Relaxed point defects in Rb2MgSe2 (Ibam)

Each is one defect in a periodic cell, named by the atoms that it adds and removes. Nearby atoms may have rearranged, and its site needn't be the most stable one. Unless it was free, the lattice is the bulk crystal's, which may come from another functional.

One Se vacancy (Mg10Rb20Se19, charge +2), relaxed in r2SCAN+rVV10:
49
Lattice="-3.6608 6.835 9.941 3.6608 6.835 -9.941 -10.9824 6.835 -3.3137" pbc="T T T"
Mg -7.553 13.381 -11.34
Se -5.804 12.35 -9.968
Mg -7.289 13.704 -8.251
Rb -8.374 8.899 -6.801
Se 2.339 8.291 -6.68
Rb -4.793 11.668 -6.669
Se -8.723 12.282 -6.666
Se -5.035 8.268 -6.628
Rb -1.188 8.844 -6.635
Se -5.909 15.076 -6.601
Mg -3.675 6.826 -4.976
Mg -7.325 13.671 -4.986
Rb -2.651 11.593 -3.465
Rb -1.195 4.887 -3.296
Se -5.095 5.459 -3.302
Se -2.278 8.234 -3.306
Rb -5.959 8.898 -3.298
Rb 1.145 8.885 -3.326
Rb -9.881 11.783 -3.33
Se -5.966 12.254 -3.333
Se -8.762 15.034 -3.343
Rb -4.808 15.699 -3.318
Rb -8.428 18.337 -3.308
Mg -7.334 13.665 -1.673
Mg -3.668 6.818 -1.639
Rb -2.647 2.008 0.008
Rb -6.084 4.806 0.033
Se -2.286 5.393 0.012
Se -5.031 8.248 0.021
Rb -1.19 8.827 -0.013
Rb -12.116 11.701 0.009
Rb -4.854 11.659 0.004
Se -8.729 12.255 -0.036
Se -1.334 12.294 -0.002
Se -5.966 15.075 -0.02
Rb -9.769 15.712 -0.041
Rb -8.39 8.9 0.195
Mg -7.35 13.672 1.64
Mg -3.649 6.833 1.667
Se -2.22 8.253 3.286
Rb -9.744 11.641 3.31
Se -5.989 12.239 3.303
Se -5.006 5.445 3.376
Rb -6.142 8.832 3.351
Se -13.108 12.35 3.354
Rb -2.698 11.585 3.455
Mg -3.59 6.879 4.949
Se -4.936 8.318 6.694
Mg -3.871 6.554 8.038

One Mg vacancy (Mg9Rb20Se20, charge -2), relaxed in r2SCAN+rVV10:
49
Lattice="-3.6608 6.835 9.941 3.6608 6.835 -9.941 -10.9824 6.835 -3.3137" pbc="T T T"
Se -5.912 12.106 -9.603
Mg -7.32 13.707 -8.178
Rb -8.462 8.98 -6.793
Se -5.024 8.192 -6.629
Rb -1.109 8.831 -6.574
Rb -4.797 11.646 -6.49
Se -8.768 12.375 -6.493
Se -5.863 15.073 -6.498
Se 2.243 8.422 -6.306
Mg -3.662 6.772 -4.97
Mg -7.311 13.731 -4.878
Se -9.568 8.422 -3.634
Rb -2.527 11.646 -3.451
Rb -1.087 4.776 -3.352
Rb -6.215 8.832 -3.365
Se -5.155 5.421 -3.346
Se -2.3 8.193 -3.311
Rb -9.816 11.723 -3.276
Se -5.944 12.255 -3.252
Se -8.646 15.168 -3.175
Rb -4.786 15.708 -3.183
Rb 1.14 8.98 -3.148
Rb -8.89 18.731 -3.014
Mg -3.725 6.772 -1.694
Mg -7.28 13.657 -1.573
Rb -8.876 8.646 -0.29
Se -1.411 12.106 -0.335
Se -5.183 8.142 -0.074
Rb -1.149 8.779 -0.062
Rb -6.209 4.709 0.001
Se -2.311 5.366 -0.046
Rb -4.775 11.544 0.002
Rb -12.151 11.724 -0.035
Se -8.674 12.2 0.047
Se -5.8 14.977 0.074
Rb -9.837 15.614 0.063
Rb -2.11 1.809 0.29
Mg -3.704 6.824 1.574
Mg -7.259 13.607 1.695
Rb -2.092 11.896 3.014
Se -2.337 8.332 3.176
Rb -6.196 8.871 3.184
Se -13.197 12.376 3.179
Se -5.04 5.42 3.252
Se -5.83 12.255 3.347
Rb -9.897 11.611 3.353
Mg -3.673 6.896 4.878
Se -5.121 8.238 6.5
Mg -3.663 6.871 8.179

One Mg vacancy (Mg9Rb20Se20, charge -1, atomic moments summing to 0.6 μB), relaxed in r2SCAN+rVV10:
49
Lattice="-3.6608 6.835 9.941 3.6608 6.835 -9.941 -10.9824 6.835 -3.3137" pbc="T T T"
Se -5.967 12.133 -9.682
Mg -7.317 13.693 -8.167
Rb -8.476 8.965 -6.774
Se -5.027 8.214 -6.64
Rb -1.111 8.835 -6.577
Rb -4.798 11.647 -6.519
Se -8.778 12.365 -6.513
Se -5.871 15.066 -6.527
Se 2.306 8.382 -6.388
Mg -3.662 6.798 -4.97
Mg -7.308 13.719 -4.887
Se -9.63 8.38 -3.551
Rb -6.211 8.835 -3.362
Rb -2.526 11.648 -3.42
Rb -1.121 4.785 -3.337
Se -5.151 5.437 -3.35
Se -2.295 8.214 -3.301
Rb -9.831 11.741 -3.272
Se -5.938 12.249 -3.27
Rb 1.153 8.964 -3.168
Se -8.642 15.157 -3.195
Rb -4.797 15.72 -3.216
Rb -8.782 18.686 -3.079
Mg -3.726 6.787 -1.689
Mg -7.269 13.657 -1.585
Se -1.356 12.135 -0.255
Rb -8.766 8.678 -0.213
Se -5.19 8.145 -0.061
Rb -6.2 4.706 -0.005
Se -2.321 5.373 -0.038
Rb -1.141 8.761 -0.043
Rb -4.786 11.541 0.006
Rb -12.135 11.739 -0.041
Se -8.664 12.209 0.039
Rb -9.844 15.598 0.044
Se -5.793 14.981 0.061
Rb -2.219 1.844 0.215
Mg -3.714 6.822 1.587
Mg -7.258 13.622 1.689
Rb -2.201 11.854 3.083
Se -2.34 8.321 3.197
Rb -6.187 8.884 3.216
Se -13.187 12.364 3.199
Se -5.046 5.414 3.271
Rb -9.862 11.62 3.337
Se -5.833 12.273 3.351
Mg -3.675 6.884 4.889
Se -5.113 8.231 6.527
Mg -3.667 6.857 8.167

One interstitial Se atom (Mg10Rb20Se21, charge -2), loosely relaxed in r2SCAN+rVV10:
51
Lattice="-3.6608 6.835 9.941 3.6608 6.835 -9.941 -10.9824 6.835 -3.3137" pbc="T T T"
Mg -7.388 13.679 -11.508
Se -5.951 12.221 -9.917
Mg -7.244 13.644 -8.217
Se -4.857 8.402 -6.659
Rb -4.61 11.722 -6.655
Rb -1.132 8.852 -6.599
Se -8.695 12.338 -6.554
Se -5.764 14.989 -6.601
Rb 1.093 5.066 -6.487
Se 2.32 8.258 -6.473
Rb -8.418 9.108 -6.241
Mg -3.679 6.841 -5.031
Mg -7.218 13.693 -4.939
Rb -1.161 4.826 -3.387
Se -5.022 5.34 -3.402
Se -2.34 8.263 -3.353
Rb -6.148 8.837 -3.385
Rb -2.451 11.724 -3.406
Se -5.831 12.233 -3.353
Rb 1.09 8.6 -3.311
Rb -9.733 11.738 -3.305
Se -8.589 15.078 -3.276
Rb -4.639 15.62 -3.317
Se -9.647 8.254 -3.193
Rb -8.42 18.506 -3.226
Se 0.792 11.654 -2.716
Mg -3.702 6.813 -1.753
Mg -7.174 13.651 -1.648
Rb -12.008 11.444 -0.474
Se -2.172 5.553 -0.16
Se -5.336 7.994 -0.198
Rb -1.042 9.226 -0.235
Se -8.474 12.152 -0.067
Rb -10.081 15.604 -0.08
Rb -2.452 2.158 0.017
Rb -6.184 4.712 -0.015
Rb -8.548 8.821 0.048
Se -5.771 15.026 -0.005
Rb -4.854 11.371 0.144
Se -1.728 12.56 0.193
Mg -3.658 6.931 1.491
Mg -7.304 13.692 1.626
Se -11.743 13.579 1.747
Se -2.707 8.823 2.756
Se -4.794 5.419 3.265
Rb -6.03 8.82 3.332
Rb -9.917 11.537 3.316
Se -5.949 12.264 3.315
Mg -3.217 6.809 4.954
Se -4.831 8.264 6.584
Mg -3.768 6.784 8.414

One interstitial Se atom (Mg10Rb20Se21, charge -1, atomic moments summing to 0.6 μB), loosely relaxed in r2SCAN+rVV10:
51
Lattice="-3.6608 6.835 9.941 3.6608 6.835 -9.941 -10.9824 6.835 -3.3137" pbc="T T T"
Mg -7.381 13.712 -11.592
Se -5.958 12.193 -10.035
Se -8.546 15.196 -9.859
Mg -7.199 13.648 -8.309
Se -5.005 8.275 -6.664
Rb -4.676 11.622 -6.707
Rb -1.03 8.857 -6.636
Rb -8.477 9.039 -6.58
Se -8.649 12.32 -6.647
Se -5.688 14.924 -6.646
Mg -3.624 6.87 -5.02
Mg -7.229 13.693 -4.99
Rb -2.651 11.739 -3.488
Rb -1.129 4.846 -3.373
Se -2.272 8.309 -3.411
Rb 1.207 8.648 -3.422
Rb -6.164 8.789 -3.4
Rb -9.687 11.697 -3.363
Se -4.896 5.363 -3.342
Se -9.616 8.24 -3.322
Se -5.958 12.207 -3.338
Se -8.61 15.12 -3.35
Rb -4.682 15.615 -3.324
Se 0.331 11.418 -2.321
Mg -3.583 6.899 -1.736
Mg -7.254 13.732 -1.69
Rb -11.955 11.687 -0.321
Rb -6.173 4.857 -0.062
Se -2.065 5.641 -0.113
Se -5.114 8.178 -0.116
Rb -8.486 8.846 -0.057
Rb -1.088 9.231 -0.122
Rb -2.506 2.281 0.026
Rb -4.957 11.572 -0.017
Se -8.575 12.268 -0.048
Se -5.87 15.14 -0.03
Rb -9.946 15.563 0.005
Se -1.882 12.679 0.223
Mg -3.572 6.917 1.541
Mg -7.267 13.753 1.617
Se -12.315 12.746 2.711
Se -2.365 8.487 3.133
Se -4.85 5.423 3.233
Rb -5.97 8.849 3.271
Rb -9.448 11.456 3.255
Se -5.903 12.299 3.271
Rb -2.527 11.813 3.38
Mg -3.408 6.841 4.905
Se -4.905 8.249 6.543
Rb -11.945 11.739 6.536
Mg -3.875 6.843 8.424

One interstitial Rb atom (Mg10Rb21Se20, charge +1), relaxed in r2SCAN+rVV10:
51
Lattice="-3.6608 6.835 9.941 3.6608 6.835 -9.941 -10.9824 6.835 -3.3137" pbc="T T T"
Mg -7.34 13.657 -11.595
Se -5.833 12.383 -9.948
Mg -7.319 13.662 -8.288
Se 2.159 8.106 -6.622
Se -5.011 8.295 -6.628
Rb -1.216 8.818 -6.618
Rb -4.744 11.662 -6.629
Se -8.806 12.383 -6.629
Se -5.819 14.948 -6.642
Rb -8.765 9.153 -6.415
Mg -3.665 6.853 -4.953
Mg -7.296 13.658 -4.983
Rb -1.223 4.837 -3.322
Se -5.037 5.426 -3.294
Se -9.658 8.287 -3.292
Se -2.276 8.261 -3.32
Rb -6.186 8.841 -3.303
Rb 1.112 8.847 -3.302
Rb -2.515 11.645 -3.316
Rb -9.856 11.733 -3.291
Se -5.927 12.229 -3.329
Se -8.642 15.12 -3.346
Rb -4.786 15.645 -3.289
Rb -8.446 18.568 -3.346
Mg -3.66 6.87 -1.662
Mg -7.29 13.65 -1.689
Rb -9.519 15.996 -0.22
Rb -2.532 1.972 -0.035
Rb -6.094 4.836 0
Se -2.285 5.424 -0.031
Se -5.046 8.258 -0.003
Rb -8.435 8.84 -0.019
Rb -1.129 8.842 -0.02
Rb -4.798 11.644 -0.007
Se -8.67 12.214 -0.027
Se -1.383 12.227 0.004
Se -5.933 15.074 -0.012
Mg -3.656 6.852 1.63
Rb -10.98 13.675 1.64
Mg -7.29 13.659 1.646
Rb -1.452 4.501 3.102
Se -5.002 5.398 3.295
Se -2.315 8.3 3.302
Rb -6.102 8.817 3.298
Rb -2.572 11.66 3.307
Se -13.279 12.223 3.331
Se -5.977 12.232 3.324
Rb -9.537 11.339 3.515
Mg -3.685 6.825 4.971
Se -5.039 8.242 6.629
Mg -3.685 6.817 8.305

One interstitial Mg atom (Mg11Rb20Se20, charge +2), relaxed in r2SCAN+rVV10:
51
Lattice="-3.6608 6.835 9.941 3.6608 6.835 -9.941 -10.9824 6.835 -3.3137" pbc="T T T"
Mg -7.289 13.644 -11.603
Se -5.738 12.476 -9.923
Mg -7.322 13.656 -8.289
Se -5.537 8.057 -6.75
Se 2.108 7.989 -6.667
Rb -1.193 8.737 -6.67
Se -8.902 12.476 -6.653
Rb -4.756 11.513 -6.616
Se -5.768 14.823 -6.598
Rb -8.734 9.285 -6.356
Mg -3.833 6.816 -4.998
Mg -7.351 13.644 -4.973
Se -2.456 8.354 -3.469
Rb -1.301 4.862 -3.386
Rb 1.07 8.978 -3.36
Se -8.653 15.181 -3.384
Rb -9.906 11.763 -3.346
Rb -2.628 11.767 -3.334
Se -5.041 5.424 -3.227
Se -9.643 8.347 -3.249
Rb -6.226 8.804 -3.221
Se -6.128 12.178 -3.199
Rb -4.83 15.617 -3.234
Mg -3.658 6.932 -1.66
Mg -7.478 13.702 -1.647
Rb -9.564 16.114 -0.279
Rb -2.485 1.946 -0.085
Se -2.275 5.423 -0.092
Rb -1.09 8.802 -0.099
Se -1.185 12.175 -0.125
Rb -8.386 8.977 0.039
Rb -4.687 11.768 0.014
Se -6.079 15.04 0.047
Rb -6.013 4.862 0.066
Se -4.862 8.353 0.148
Se -9.217 12.451 0.096
Mg -7.506 13.639 1.643
Mg -3.483 6.816 1.678
Mg -10.978 13.669 1.652
Rb -1.399 4.365 3.016
Se -12.741 12.454 3.209
Rb -6.122 8.737 3.348
Rb -2.558 11.513 3.296
Se -6.13 12.23 3.265
Se -4.848 5.395 3.356
Se -1.778 8.057 3.428
Rb -9.575 11.202 3.603
Mg -3.47 6.805 4.975
Se -4.896 8.206 6.573
Rb -12.054 11.762 6.65
Mg -3.497 6.869 8.268

Se in place of one Rb atom (Mg10Rb19Se21, charge +1), relaxed in r2SCAN+rVV10:
50
Lattice="-3.6608 6.835 9.941 3.6608 6.835 -9.941 -10.9824 6.835 -3.3137" pbc="T T T"
Mg -7.292 13.651 -11.621
Se -5.804 12.318 -9.985
Mg -7.269 13.641 -8.331
Se -8.609 12.104 -6.811
Se 2.275 8.188 -6.652
Rb -1.153 8.766 -6.725
Rb -4.734 11.616 -6.694
Se -5.079 8.211 -6.604
Rb -8.514 8.791 -6.542
Se -6.071 15.061 -6.506
Mg -3.625 6.742 -5.008
Mg -7.366 13.34 -5.036
Se -2.154 8.152 -3.419
Rb 1.202 8.738 -3.408
Rb -6.202 8.842 -3.354
Rb -2.408 11.566 -3.362
Se -8.981 14.751 -3.365
Rb -4.713 15.6 -3.354
Se -4.927 5.344 -3.257
Se -9.58 8.189 -3.339
Se -5.81 12.241 -3.339
Rb -8.417 18.482 -3.318
Rb -0.921 4.735 -3.13
Se -10.384 13.008 -2.35
Mg -3.566 6.89 -1.732
Mg -7.243 13.519 -1.72
Rb -8.485 8.894 -0.12
Se -8.849 12.299 -0.12
Se -6.032 15.094 -0.129
Rb -2.332 2.148 -0.018
Rb -6.133 4.858 -0.018
Se -1.927 5.632 0.048
Se -4.964 8.217 -0.046
Rb -1.296 9.053 -0.006
Rb -4.778 11.655 -0.026
Se -1.461 12.329 0.013
Rb -9.929 15.776 0.059
Mg -7.392 13.769 1.604
Mg -3.58 6.919 1.689
Se -6.08 12.179 3.125
Se -4.931 5.364 3.226
Rb -6.206 8.771 3.311
Rb -9.84 11.638 3.321
Rb -2.626 11.696 3.301
Se -13.289 12.169 3.339
Rb -1.271 4.702 3.434
Se -2.299 8.304 3.38
Mg -3.642 6.81 4.979
Se -5.059 8.176 6.611
Mg -3.663 6.799 8.291

Se in place of one Rb atom (Mg10Rb19Se21, charge -1), relaxed in r2SCAN+rVV10:
50
Lattice="-3.6608 6.835 9.941 3.6608 6.835 -9.941 -10.9824 6.835 -3.3137" pbc="T T T"
Mg -7.411 13.533 -11.553
Se -5.906 12.262 -9.963
Mg -7.247 13.764 -8.323
Se 2.314 8.283 -6.702
Se -8.567 12.294 -6.748
Se -5.016 8.34 -6.574
Rb -1.091 9.001 -6.619
Rb -4.89 11.731 -6.64
Se -5.987 15.19 -6.599
Rb -8.579 8.927 -6.527
Mg -3.647 6.879 -4.913
Mg -7.364 13.63 -4.926
Se -5.237 5.579 -3.363
Rb 1.193 8.794 -3.354
Se -9.768 10.22 -3.376
Rb -2.499 11.613 -3.362
Se -9.468 7.857 -3.343
Rb -6.276 9.109 -3.341
Se -5.743 12.455 -3.306
Se -8.799 14.986 -3.281
Rb -4.786 15.803 -3.295
Rb -8.514 18.307 -3.348
Se -2.25 8.241 -3.241
Rb -0.854 4.884 -2.806
Mg -3.843 6.937 -1.678
Mg -7.334 13.63 -1.655
Rb -11.727 11.698 -0.661
Rb -8.585 8.979 -0.157
Rb -2.354 2.082 -0.047
Rb -6.191 4.861 -0.005
Se -2.636 5.431 -0.024
Se -5.18 8.375 0.013
Rb -1.178 8.716 0.005
Rb -4.821 11.749 0.045
Se -1.401 12.174 -0.013
Se -5.884 15.152 -0.011
Rb -9.792 15.667 0.072
Se -8.526 12.315 0.174
Mg -3.811 6.91 1.665
Mg -7.204 13.793 1.748
Se -13.291 12.171 3.249
Se -5.228 5.563 3.331
Se -2.22 8.179 3.28
Rb -9.887 11.783 3.258
Rb -6.238 8.989 3.357
Rb -2.509 11.601 3.399
Se -5.809 12.398 3.422
Mg -3.631 6.795 4.913
Se -4.972 8.264 6.618
Mg -3.741 6.676 8.178

Se in place of one Rb atom (Mg10Rb19Se21, charge -3), loosely relaxed in r2SCAN+rVV10:
50
Lattice="-3.6608 6.835 9.941 3.6608 6.835 -9.941 -10.9824 6.835 -3.3137" pbc="T T T"
Mg -7.333 13.516 -11.763
Se -5.873 12.264 -10.072
Mg -7.177 13.805 -8.469
Se -8.575 12.233 -7.014
Se 2.318 8.228 -6.843
Rb -9.51 15.625 -6.651
Rb -8.577 8.872 -6.576
Rb -5.002 11.916 -6.588
Rb -0.986 9.095 -6.526
Se -4.913 8.447 -6.434
Mg -3.533 6.91 -4.833
Mg -8.13 12.853 -4.625
Se -9.557 7.878 -3.511
Rb -2.588 11.524 -3.351
Rb -8.432 18.43 -3.385
Se -5.095 5.533 -3.319
Rb -6.377 8.894 -3.322
Se -5.933 12.209 -3.279
Se -8.466 15.163 -3.326
Rb -5.086 15.524 -3.311
Se -9.834 11.651 -3.187
Se -2.082 8.182 -3.138
Rb -0.857 4.818 -2.748
Mg -8.059 12.99 -1.888
Mg -3.795 6.965 -1.611
Rb -8.711 9.163 -0.408
Rb -11.866 11.722 -0.424
Rb -2.307 2.085 -0.108
Se -1.416 12.023 -0.104
Rb -6.194 4.87 0.008
Se -5.214 8.441 -0.014
Rb -4.906 11.87 -0.001
Se -2.774 5.384 0.071
Rb -0.824 8.253 0.07
Rb -9.575 15.723 0.068
Se -5.736 15.24 0.194
Se -8.59 12.405 0.478
Mg -3.874 6.986 1.667
Mg -7.096 13.912 1.851
Se -9.56 8.477 3.026
Se -13.31 12.142 3.104
Rb -2.47 11.604 3.183
Se -5.321 5.64 3.323
Se -2.227 8.199 3.279
Rb -6.283 9.077 3.337
Rb -9.858 11.819 3.432
Se -5.727 12.444 3.491
Mg -3.708 6.831 4.891
Se -5.079 8.194 6.593
Mg -3.717 6.619 8.158

Se in place of one Rb atom (Mg10Rb19Se21, charge -2, atomic moments summing to 0.6 μB), relaxed in r2SCAN+rVV10:
50
Lattice="-3.6608 6.835 9.941 3.6608 6.835 -9.941 -10.9824 6.835 -3.3137" pbc="T T T"
Mg -7.327 13.651 -11.693
Se -5.836 12.327 -10.084
Mg -7.198 13.797 -8.432
Se -8.566 12.176 -7.031
Se 2.3 8.285 -6.782
Se -5.96 15.241 -6.782
Rb -9.59 15.621 -6.664
Rb -8.463 8.836 -6.624
Rb -1.061 9.041 -6.568
Rb -4.924 11.866 -6.639
Se -4.938 8.401 -6.482
Mg -3.576 6.873 -4.863
Mg -8.005 12.797 -4.689
Se -9.536 8.085 -3.449
Rb -2.512 11.595 -3.352
Rb -8.539 18.362 -3.383
Se -5.15 5.522 -3.31
Rb -6.281 8.911 -3.313
Se -5.857 12.23 -3.303
Se -8.797 14.897 -3.315
Rb -5.231 15.569 -3.34
Se -2.148 8.209 -3.198
Se -9.647 11.309 -3.247
Rb -0.841 4.843 -2.8
Mg -7.914 12.917 -1.857
Mg -3.779 6.937 -1.637
Rb -11.83 11.731 -0.461
Rb -8.568 9.025 -0.217
Rb -2.462 2.087 -0.101
Se -1.372 12.203 -0.074
Rb -6.143 4.866 0.019
Se -2.626 5.447 0.044
Se -5.118 8.443 0.009
Rb -1.145 8.721 0.035
Rb -4.842 11.861 0.013
Rb -9.596 15.712 0.048
Se -5.875 15.185 0.084
Se -8.596 12.3 0.443
Mg -3.805 6.964 1.686
Mg -7.144 13.846 1.817
Rb -2.483 11.63 3.193
Se -13.298 12.215 3.215
Se -5.241 5.606 3.327
Se -2.195 8.209 3.302
Rb -6.299 9.044 3.362
Rb -9.869 11.778 3.411
Se -5.754 12.414 3.464
Mg -3.682 6.858 4.919
Se -5.1 8.252 6.587
Mg -3.712 6.79 8.17

Se in place of one Mg atom (Mg9Rb20Se21, charge +2), loosely relaxed in r2SCAN+rVV10:
50
Lattice="-3.6608 6.835 9.941 3.6608 6.835 -9.941 -10.9824 6.835 -3.3137" pbc="T T T"
Se -7.321 13.658 -11.599
Se -5.992 12.251 -9.958
Mg -7.345 13.653 -8.177
Rb -8.41 8.847 -6.715
Se -5.934 15.057 -6.653
Se 2.284 8.206 -6.644
Se -5.034 8.252 -6.642
Rb -1.235 8.858 -6.634
Rb -4.782 11.643 -6.555
Se -8.745 12.252 -6.634
Mg -3.661 6.83 -4.97
Mg -7.328 13.662 -4.962
Rb -2.541 11.642 -3.387
Rb -8.383 18.422 -3.386
Rb -1.208 4.815 -3.301
Se -5.047 5.425 -3.31
Se -9.607 8.209 -3.303
Se -2.286 8.251 -3.299
Rb -6.087 8.857 -3.307
Rb -9.844 11.708 -3.311
Se -5.938 12.255 -3.328
Se -8.725 15.062 -3.318
Rb -4.825 15.681 -3.339
Rb 1.09 8.845 -3.227
Mg -7.31 13.661 -1.665
Mg -3.664 6.827 -1.648
Rb -2.572 2.054 -0.068
Rb -6.102 4.787 -0.002
Se -2.27 5.416 0.018
Se -5.062 8.224 0.012
Rb -1.164 8.758 0.022
Rb -4.881 11.621 0.001
Rb -12.121 11.705 -0.003
Se -8.712 12.251 -0.018
Se -1.327 12.252 0.017
Se -5.92 15.058 -0.012
Rb -9.817 15.594 -0.024
Rb -8.41 8.89 0.066
Mg -7.318 13.661 1.648
Mg -3.673 6.826 1.664
Se -5.044 5.419 3.326
Se -2.257 8.225 3.318
Rb -6.158 8.846 3.338
Rb -9.774 11.652 3.301
Se -13.22 12.252 3.319
Se -5.936 12.26 3.311
Rb -2.599 11.586 3.384
Mg -3.656 6.826 4.961
Se -5.05 8.221 6.651
Mg -3.638 6.819 8.175

Se in place of one Mg atom (Mg9Rb20Se21, charge -2), relaxed in r2SCAN+rVV10:
50
Lattice="-3.6608 6.835 9.941 3.6608 6.835 -9.941 -10.9824 6.835 -3.3137" pbc="T T T"
Se -5.917 12.034 -9.485
Mg -7.327 13.626 -8.078
Rb -8.429 8.995 -6.923
Se -5.025 8.163 -6.617
Rb -1.187 8.829 -6.597
Rb -4.776 11.596 -6.414
Se -8.785 12.332 -6.39
Se -5.85 15.024 -6.441
Rb -9.879 15.852 -6.288
Se 2.053 8.324 -6.046
Mg -3.662 6.732 -4.977
Mg -7.331 13.677 -4.813
Se -9.434 8.346 -3.828
Rb -2.528 11.598 -3.543
Rb -1.048 4.769 -3.383
Se -5.174 5.403 -3.354
Rb -6.163 8.83 -3.369
Se -2.291 8.162 -3.339
Rb -9.869 11.554 -3.151
Se -5.914 12.241 -3.203
Rb -4.853 15.707 -3.241
Se -8.641 15.148 -3.133
Rb -8.968 18.781 -2.88
Mg -3.709 6.743 -1.73
Se -11.057 8.493 -1.596
Mg -7.307 13.605 -1.552
Se -1.391 12.021 -0.476
Rb -2.549 1.806 -0.26
Se -2.328 5.323 -0.105
Se -5.093 8.151 -0.091
Rb -1.146 8.707 -0.077
Rb -12.135 11.534 -0.143
Rb -6.22 4.698 -0.017
Rb -4.741 11.536 0.007
Se -8.659 12.152 0.088
Se -5.879 14.977 0.078
Rb -9.831 15.547 0.073
Rb -8.433 8.62 0.181
Mg -3.666 6.78 1.541
Mg -7.274 13.57 1.712
Rb -1.99 11.952 2.848
Se -2.326 8.317 3.126
Se -13.157 12.356 3.09
Se -5.043 5.403 3.196
Rb -6.124 8.864 3.219
Se -5.818 12.231 3.34
Rb -9.911 11.592 3.358
Mg -3.635 6.849 4.809
Se -5.119 8.196 6.421
Mg -3.651 6.807 8.086

Se in place of one Mg atom (Mg9Rb20Se21, charge +1, atomic moments summing to 0.6 μB), loosely relaxed in r2SCAN+rVV10:
50
Lattice="-3.6608 6.835 9.941 3.6608 6.835 -9.941 -10.9824 6.835 -3.3137" pbc="T T T"
Se -7.073 13.348 -11.804
Se -6.019 12.15 -9.798
Mg -7.396 13.716 -8.18
Rb -8.422 8.902 -6.735
Se -5.028 8.256 -6.646
Rb -1.178 8.86 -6.606
Se -8.778 12.294 -6.572
Se -5.912 15.054 -6.595
Se 2.265 8.315 -6.508
Rb -4.806 11.66 -6.549
Mg -3.659 6.842 -4.97
Mg -7.327 13.676 -4.936
Se -9.63 8.306 -3.406
Rb -2.542 11.653 -3.406
Rb -8.357 18.423 -3.437
Rb -1.211 4.808 -3.297
Se -5.049 5.415 -3.334
Se -2.313 8.258 -3.279
Rb -6.134 8.849 -3.323
Rb -9.861 11.742 -3.284
Se -5.93 12.25 -3.307
Se -8.708 15.078 -3.271
Rb -4.789 15.676 -3.283
Rb 1.084 8.887 -3.239
Mg -3.705 6.817 -1.65
Mg -7.28 13.665 -1.641
Se -1.367 12.188 -0.1
Rb -6.148 4.742 0.006
Se -2.314 5.407 0.009
Se -5.159 8.173 -0.007
Rb -1.154 8.735 0.005
Rb -8.588 8.843 0.014
Rb -4.892 11.563 0.015
Rb -12.137 11.71 -0.013
Se -8.681 12.252 0.003
Se -5.841 15.022 0.007
Rb -9.846 15.566 -0.007
Rb -2.405 1.976 0.107
Mg -3.711 6.83 1.648
Mg -7.283 13.675 1.66
Se -5.063 5.428 3.326
Se -2.315 8.29 3.273
Rb -6.172 8.864 3.314
Rb -9.756 11.638 3.279
Rb -2.519 11.739 3.333
Se -13.182 12.302 3.269
Se -5.917 12.27 3.33
Mg -3.66 6.857 4.937
Se -5.067 8.225 6.629
Mg -3.622 6.838 8.147

Se in place of one Mg atom (Mg9Rb20Se21, charge -1, atomic moments summing to 0.6 μB), relaxed in r2SCAN+rVV10:
50
Lattice="-3.6608 6.835 9.941 3.6608 6.835 -9.941 -10.9824 6.835 -3.3137" pbc="T T T"
Rb 1.024 8.673 -10.073
Se -5.908 12.153 -9.654
Mg -7.3 13.681 -8.178
Rb -8.42 8.935 -6.867
Se -5.034 8.168 -6.621
Rb -1.271 8.844 -6.61
Rb -4.801 11.616 -6.509
Se -8.746 12.315 -6.532
Se -5.873 15.064 -6.521
Se 2.025 8.314 -6.223
Mg -3.665 6.731 -4.973
Mg -7.326 13.68 -4.901
Se -9.374 8.319 -3.715
Rb -1.066 4.785 -3.386
Rb -2.523 11.611 -3.444
Se -5.152 5.402 -3.326
Se -2.291 8.163 -3.328
Rb -6.06 8.848 -3.337
Rb -9.838 11.619 -3.262
Se -5.933 12.249 -3.266
Rb -4.861 15.695 -3.273
Se -8.699 15.091 -3.221
Rb 1.092 8.941 -3.072
Rb -8.87 18.636 -3.035
Mg -3.672 6.727 -1.695
Se -10.969 8.162 -1.642
Mg -7.336 13.606 -1.608
Se -1.421 12.129 -0.309
Rb -12.124 11.607 -0.056
Rb -6.198 4.752 -0.005
Se -2.284 5.313 -0.048
Se -5.01 8.174 -0.044
Rb -1.197 8.775 -0.045
Rb -4.782 11.585 0
Se -8.7 12.155 0.037
Se -5.967 15.013 0.04
Rb -9.784 15.614 0.036
Rb -8.325 8.694 0.144
Mg -3.64 6.767 1.601
Mg -7.313 13.565 1.686
Rb -2.116 11.799 3.02
Se -2.275 8.25 3.214
Se -13.208 12.318 3.214
Se -5.044 5.41 3.26
Rb -6.113 8.853 3.268
Se -5.847 12.23 3.32
Rb -9.91 11.617 3.373
Mg -3.65 6.841 4.894
Se -5.103 8.229 6.513
Mg -3.692 6.832 8.17
